Relaxed structures: InAs/GaAs0.4375Sb0.5625 on InP(001)

Each layer is strained to the substrate's lattice, and an alloy is one quasirandom cell.

A superlattice of the two layers (As33Ga24In24Sb15), relaxed in r2SCAN:
96
Lattice="8.3226 0 0 0 8.3226 0 0 0 36.7054" pbc="T T T"
In 8.316 0.058 0.804
In 0.025 4.091 0.756
In 4.134 4.154 0.843
In 4.171 0.006 0.891
As 6.265 4.148 2.349
As 2.057 0.011 2.403
As 6.268 0.013 2.416
As 2.054 4.145 2.399
In 6.264 6.223 3.945
In 2.076 2.078 3.986
In 6.242 2.1 3.973
In 2.058 6.24 3.957
As 4.163 2.084 5.541
As 8.317 2.084 5.549
As 4.164 6.236 5.503
As 8.319 6.237 5.546
In 4.159 4.171 7.1
In 8.321 4.161 7.118
In 4.162 8.311 7.094
In 8.318 8.322 7.112
As 2.083 4.162 8.676
As 6.236 4.162 8.676
As 2.083 8.32 8.675
As 6.235 8.32 8.676
In 2.079 2.082 10.247
In 6.239 2.08 10.245
In 2.079 6.239 10.249
In 6.238 6.241 10.246
As 4.161 2.087 11.815
As 8.318 2.086 11.821
As 4.161 6.236 11.816
As 8.318 6.235 11.814
In 4.156 0.001 13.372
In 4.171 4.161 13.396
In 8.307 4.166 13.401
In 0.001 8.317 13.379
As 2.083 8.316 14.945
As 6.236 8.317 14.936
As 2.081 4.169 14.952
As 6.236 4.17 14.995
In 2.075 2.079 16.502
In 6.243 2.053 16.525
In 2.099 6.244 16.527
In 6.223 6.274 16.551
As 0.008 2.06 18.096
As 4.148 2.057 18.093
As 0.011 6.269 18.094
As 4.15 6.261 18.155
Ga 4.169 4.129 19.433
Ga 8.315 4.167 19.392
Ga 0.068 0 19.486
Ga 4.085 0.029 19.518
As 2.061 0.028 20.938
Sb 2.063 4.151 20.943
Sb 6.256 0.017 21.012
Sb 6.262 4.142 20.999
Ga 2.013 1.996 22.437
Ga 2.077 6.348 22.356
Ga 6.241 6.24 22.539
Ga 6.35 2.08 22.608
As 0.08 2.063 23.971
Sb 4.12 2.066 24.007
Sb 0.063 6.255 24.002
Sb 4.094 6.258 24.009
Ga 0.116 4.046 25.444
Ga 0.104 0.112 25.463
Ga 4.052 0.003 25.584
Ga 4.036 4.158 25.562
As 2.04 0.032 26.976
Sb 6.275 0.034 26.962
As 2.038 4.128 26.976
Sb 6.272 4.131 26.964
Ga 1.988 6.242 28.3
Ga 2.07 2.079 28.393
Ga 6.366 6.257 28.474
Ga 6.244 2.068 28.567
As 0.049 2.068 29.839
As 4.107 2.059 29.835
As 0.069 6.26 29.839
Sb 4.125 6.252 29.848
Ga 0.104 0.009 31.242
Ga 0.041 4.161 31.16
Ga 4.045 0.112 31.338
Ga 4.137 4.039 31.265
Sb 6.268 0.041 32.746
Sb 6.284 4.116 32.741
As 2.041 0.052 32.774
Sb 2.051 4.135 32.798
Ga 6.23 6.241 34.242
Ga 2.082 6.359 34.184
Ga 1.969 1.991 34.315
Ga 6.375 2.075 34.379
As 0.026 2.051 35.818
Sb 4.156 2.057 35.771
Sb 0.011 6.261 35.755
Sb 4.14 6.266 35.775
